Relaxed point defects in BeCN2 (I-42d)

Each is one defect in a periodic cell, named by the atoms that it adds and removes. Nearby atoms may have rearranged, and its site needn't be the most stable one. Unless it was free, the lattice is the bulk crystal's, which may come from another functional.

One interstitial H atom (Be4C4HN8, net moment 1 μB), relaxed in r2SCAN with the lattice free:
17
Lattice="-0.1359 -0.1967 7.2146 2.0651 -1.5851 -10.8057 3.8527 3.8911 -0.1796" pbc="T T T"
N 4.855 1.293 -10.061
N 2.811 -0.808 -6.293
Be 3.968 2.094 -5.56
C 1.987 0.044 -5.338
N 2.964 0.971 -4.623
N 1.095 -0.759 -4.404
C 4.101 0.416 -3.969
C 3.956 2.004 -1.981
Be 1.95 0.022 -1.754
N 2.979 1.255 -1.08
N 4.846 2.751 -1.019
Be 3.894 3.788 -0.105
H 1.584 1.203 0.496
N 0.983 0.671 1.141
Be 1.892 1.845 3.519
C 3.84 3.732 3.463
N 3.041 2.769 4.365
